Relaxed structures from a DFT study of SO2 adsorbed on bare Rh(111)

They can include metastable forms and reference structures, such as a clean host or a free molecule. Learned potentials proposed many of the starting structures, and made any amorphous part.

A slab (O2Rh64S), relaxed in r2SCAN+rVV10 with the first 32 atoms held:
67
Lattice="10.7142 0 0 -5.3571 9.2788 0 0 0 23" pbc="T T F"
Rh 0 1.546 5
Rh 2.679 1.546 5
Rh 5.357 1.546 5
Rh 8.036 1.546 5
Rh -1.339 3.866 5
Rh 1.339 3.866 5
Rh 4.018 3.866 5
Rh 6.696 3.866 5
Rh -2.679 6.186 5
Rh 0 6.186 5
Rh 2.679 6.186 5
Rh 5.357 6.186 5
Rh -4.018 8.506 5
Rh -1.339 8.506 5
Rh 1.339 8.506 5
Rh 4.018 8.506 5
Rh 1.339 0.773 7.187
Rh 4.018 0.773 7.187
Rh 6.696 0.773 7.187
Rh 9.375 0.773 7.187
Rh 0 3.093 7.187
Rh 2.679 3.093 7.187
Rh 5.357 3.093 7.187
Rh 8.036 3.093 7.187
Rh -1.339 5.413 7.187
Rh 1.339 5.413 7.187
Rh 4.018 5.413 7.187
Rh 6.696 5.413 7.187
Rh -2.679 7.732 7.187
Rh 0 7.732 7.187
Rh 2.679 7.732 7.187
Rh 5.357 7.732 7.187
Rh -1.342 2.333 9.333
Rh 1.336 2.323 9.344
Rh 4.014 2.319 9.335
Rh 6.69 2.322 9.335
Rh 2.671 4.643 9.334
Rh 5.354 4.642 9.332
Rh -0.005 4.655 9.343
Rh -1.337 6.968 9.336
Rh 1.33 6.963 9.333
Rh 4.013 6.961 9.339
Rh -5.35 9.277 9.333
Rh -2.673 9.272 9.343
Rh -0.004 9.274 9.336
Rh 2.667 9.277 9.334
Rh -2.679 4.658 9.358
Rh -4.006 6.955 9.355
Rh 8.032 1.548 11.485
Rh -0.01 1.552 11.487
Rh 2.674 1.556 11.493
Rh 5.347 1.557 11.494
Rh -1.345 3.845 11.484
Rh 1.336 3.868 11.494
Rh 4.01 3.869 11.484
Rh 6.679 3.852 11.486
Rh -2.737 6.164 11.544
Rh 2.676 6.19 11.494
Rh 5.325 6.188 11.486
Rh -4.052 8.526 11.486
Rh 1.363 8.528 11.485
Rh 4.006 8.515 11.485
Rh 0.019 6.167 11.594
Rh -1.355 8.542 11.593
S -0.944 7.198 13.317
O -2.248 6.455 13.604
O -0.252 7.6 14.522

A slab (O2Rh64S), relaxed in r2SCAN+rVV10 with the first 32 atoms held:
67
Lattice="10.7142 0 0 -5.3571 9.2788 0 0 0 23" pbc="T T F"
Rh 0 1.546 5
Rh 2.679 1.546 5
Rh 5.357 1.546 5
Rh 8.036 1.546 5
Rh -1.339 3.866 5
Rh 1.339 3.866 5
Rh 4.018 3.866 5
Rh 6.696 3.866 5
Rh -2.679 6.186 5
Rh 0 6.186 5
Rh 2.679 6.186 5
Rh 5.357 6.186 5
Rh -4.018 8.506 5
Rh -1.339 8.506 5
Rh 1.339 8.506 5
Rh 4.018 8.506 5
Rh 1.339 0.773 7.187
Rh 4.018 0.773 7.187
Rh 6.696 0.773 7.187
Rh 9.375 0.773 7.187
Rh 0 3.093 7.187
Rh 2.679 3.093 7.187
Rh 5.357 3.093 7.187
Rh 8.036 3.093 7.187
Rh -1.339 5.413 7.187
Rh 1.339 5.413 7.187
Rh 4.018 5.413 7.187
Rh 6.696 5.413 7.187
Rh -2.679 7.732 7.187
Rh 0 7.732 7.187
Rh 2.679 7.732 7.187
Rh 5.357 7.732 7.187
Rh 2.673 0.002 9.333
Rh 5.353 0.001 9.332
Rh 8.029 0.005 9.335
Rh 10.705 0.01 9.332
Rh -1.34 2.332 9.341
Rh 1.33 2.335 9.345
Rh 4.012 2.323 9.332
Rh 6.697 2.324 9.334
Rh -2.671 4.639 9.339
Rh -0.007 4.64 9.338
Rh 5.352 4.641 9.339
Rh -1.336 6.95 9.346
Rh 4 6.955 9.333
Rh 6.698 6.953 9.331
Rh 2.652 4.632 9.364
Rh 1.314 6.946 9.366
Rh -0.01 1.521 11.48
Rh 2.681 1.53 11.483
Rh 5.354 1.551 11.485
Rh 8.024 1.554 11.492
Rh 4.032 3.869 11.488
Rh 6.688 3.869 11.49
Rh -2.721 6.204 11.482
Rh -0.028 6.243 11.546
Rh 2.688 6.199 11.486
Rh 5.343 6.193 11.486
Rh -4.037 8.507 11.483
Rh -1.36 8.533 11.482
Rh 1.343 8.527 11.487
Rh 4.009 8.505 11.486
Rh 1.368 3.832 11.552
Rh -1.345 3.871 11.619
O 0.875 3.73 13.577
O -0.373 5.878 13.569
S -0.541 4.344 13.666

A slab (O2Rh64S), relaxed in r2SCAN+rVV10 with the first 32 atoms held:
67
Lattice="10.7142 0 0 -5.3571 9.2788 0 0 0 23" pbc="T T F"
Rh 0 1.546 5
Rh 2.679 1.546 5
Rh 5.357 1.546 5
Rh 8.036 1.546 5
Rh -1.339 3.866 5
Rh 1.339 3.866 5
Rh 4.018 3.866 5
Rh 6.696 3.866 5
Rh -2.679 6.186 5
Rh 0 6.186 5
Rh 2.679 6.186 5
Rh 5.357 6.186 5
Rh -4.018 8.506 5
Rh -1.339 8.506 5
Rh 1.339 8.506 5
Rh 4.018 8.506 5
Rh 1.339 0.773 7.187
Rh 4.018 0.773 7.187
Rh 6.696 0.773 7.187
Rh 9.375 0.773 7.187
Rh 0 3.093 7.187
Rh 2.679 3.093 7.187
Rh 5.357 3.093 7.187
Rh 8.036 3.093 7.187
Rh -1.339 5.413 7.187
Rh 1.339 5.413 7.187
Rh 4.018 5.413 7.187
Rh 6.696 5.413 7.187
Rh -2.679 7.732 7.187
Rh 0 7.732 7.187
Rh 2.679 7.732 7.187
Rh 5.357 7.732 7.187
Rh -0.002 0.013 9.333
Rh 2.675 0.003 9.344
Rh 8.029 0.002 9.335
Rh 1.335 2.335 9.343
Rh 4.011 2.324 9.334
Rh 6.694 2.323 9.332
Rh 0.003 4.648 9.336
Rh 2.67 4.643 9.333
Rh 5.352 4.641 9.338
Rh -4.011 6.957 9.333
Rh -1.334 6.953 9.343
Rh 1.335 6.955 9.336
Rh 4.006 6.958 9.334
Rh -0.004 9.278 9.335
Rh -1.339 2.338 9.358
Rh -2.666 4.636 9.355
Rh -0.006 1.526 11.484
Rh 2.675 1.548 11.494
Rh 5.349 1.549 11.484
Rh 8.019 1.532 11.486
Rh -1.397 3.844 11.545
Rh 4.016 3.87 11.494
Rh 6.665 3.869 11.486
Rh -2.713 6.206 11.486
Rh 2.703 6.208 11.485
Rh 5.346 6.195 11.485
Rh -4.028 8.511 11.487
Rh -1.344 8.516 11.493
Rh 1.33 8.516 11.494
Rh 4.015 8.507 11.485
Rh 1.358 3.848 11.594
Rh -0.016 6.223 11.593
S 0.397 4.878 13.317
O -0.908 4.136 13.604
O 1.088 5.281 14.522

A slab (O2Rh64S), relaxed in rev-vdW-DF2 with the first 32 atoms held:
67
Lattice="10.7806 0 0 -5.3903 9.3363 0 0 0 23.1426" pbc="T T F"
Rh 0 1.556 5.031
Rh 2.696 1.556 5.031
Rh 5.39 1.556 5.031
Rh 8.086 1.556 5.031
Rh -1.347 3.89 5.031
Rh 1.347 3.89 5.031
Rh 4.043 3.89 5.031
Rh 6.737 3.89 5.031
Rh -2.696 6.224 5.031
Rh 0 6.224 5.031
Rh 2.696 6.224 5.031
Rh 5.39 6.224 5.031
Rh -4.043 8.559 5.031
Rh -1.347 8.559 5.031
Rh 1.347 8.559 5.031
Rh 4.043 8.559 5.031
Rh 1.347 0.778 7.232
Rh 4.043 0.778 7.232
Rh 6.737 0.778 7.232
Rh 9.433 0.778 7.232
Rh 0 3.112 7.232
Rh 2.696 3.112 7.232
Rh 5.39 3.112 7.232
Rh 8.086 3.112 7.232
Rh -1.347 5.447 7.232
Rh 1.347 5.447 7.232
Rh 4.043 5.447 7.232
Rh 6.738 5.447 7.232
Rh -2.696 7.78 7.232
Rh 0 7.78 7.232
Rh 2.696 7.78 7.232
Rh 5.39 7.78 7.232
Rh 0.005 -0.001 9.392
Rh 8.073 0 9.393
Rh -1.351 2.346 9.393
Rh 1.343 2.338 9.403
Rh 4.038 2.334 9.395
Rh 6.73 2.337 9.395
Rh -2.697 4.687 9.417
Rh -0.006 4.684 9.405
Rh 2.687 4.673 9.394
Rh 5.386 4.672 9.393
Rh -4.033 6.999 9.415
Rh -1.347 7.01 9.397
Rh 1.338 7.006 9.395
Rh 4.037 7.004 9.398
Rh -2.691 9.33 9.404
Rh -0.005 9.333 9.397
Rh -0.01 1.561 11.559
Rh 2.689 1.566 11.565
Rh 5.381 1.567 11.565
Rh 8.081 1.558 11.556
Rh -1.353 3.869 11.556
Rh 1.344 3.891 11.566
Rh 4.034 3.893 11.557
Rh 6.72 3.876 11.557
Rh -2.753 6.202 11.613
Rh 2.693 6.228 11.565
Rh 5.358 6.227 11.559
Rh -4.077 8.579 11.558
Rh 1.371 8.581 11.556
Rh 4.032 8.567 11.557
Rh 0.019 6.206 11.659
Rh -1.363 8.596 11.658
S -0.951 7.242 13.408
O -2.275 6.489 13.679
O -0.271 7.638 14.637

A slab (O2Rh64S), relaxed in vdW-DF2 with the first 32 atoms held:
67
Lattice="11.1738 0 0 -5.5869 9.6768 0 0 0 23.9867" pbc="T T F"
Rh 0 1.612 5.214
Rh 2.794 1.612 5.214
Rh 5.587 1.612 5.214
Rh 8.381 1.612 5.214
Rh -1.396 4.032 5.214
Rh 1.396 4.032 5.214
Rh 4.19 4.032 5.214
Rh 6.983 4.032 5.214
Rh -2.794 6.451 5.214
Rh 0 6.451 5.214
Rh 2.794 6.451 5.214
Rh 5.587 6.451 5.214
Rh -4.19 8.871 5.214
Rh -1.396 8.871 5.214
Rh 1.396 8.871 5.214
Rh 4.19 8.871 5.214
Rh 1.396 0.806 7.495
Rh 4.19 0.806 7.495
Rh 6.983 0.806 7.495
Rh 9.777 0.806 7.495
Rh 0 3.226 7.495
Rh 2.794 3.226 7.495
Rh 5.587 3.226 7.495
Rh 8.381 3.226 7.495
Rh -1.396 5.645 7.495
Rh 1.396 5.645 7.495
Rh 4.19 5.645 7.495
Rh 6.983 5.645 7.495
Rh -2.794 8.064 7.495
Rh 0 8.064 7.495
Rh 2.794 8.064 7.495
Rh 5.587 8.064 7.495
Rh 8.369 0 9.727
Rh -1.399 2.434 9.729
Rh 1.393 2.423 9.742
Rh 4.186 2.418 9.733
Rh 6.976 2.421 9.732
Rh 2.785 4.843 9.732
Rh 5.582 4.841 9.73
Rh -0.005 4.861 9.748
Rh -1.394 7.267 9.738
Rh 1.384 7.261 9.733
Rh 4.184 7.26 9.735
Rh -5.578 9.675 9.728
Rh -2.782 9.667 9.747
Rh -0.007 9.671 9.736
Rh -2.795 4.86 9.759
Rh -4.176 7.252 9.757
Rh -0.008 1.619 11.976
Rh 2.789 1.622 11.985
Rh 5.575 1.623 11.986
Rh 8.379 1.614 11.974
Rh -1.402 4.007 11.971
Rh 1.394 4.034 11.986
Rh 4.18 4.033 11.975
Rh 6.962 4.008 11.976
Rh -2.875 6.418 12.032
Rh 2.791 6.456 11.986
Rh 5.545 6.454 11.977
Rh -4.228 8.892 11.973
Rh 1.431 8.898 11.964
Rh 4.179 8.882 11.974
Rh 0.026 6.432 12.106
Rh -1.411 8.912 12.107
S -0.993 7.499 13.912
O -2.327 6.731 14.158
O -0.316 7.896 15.16
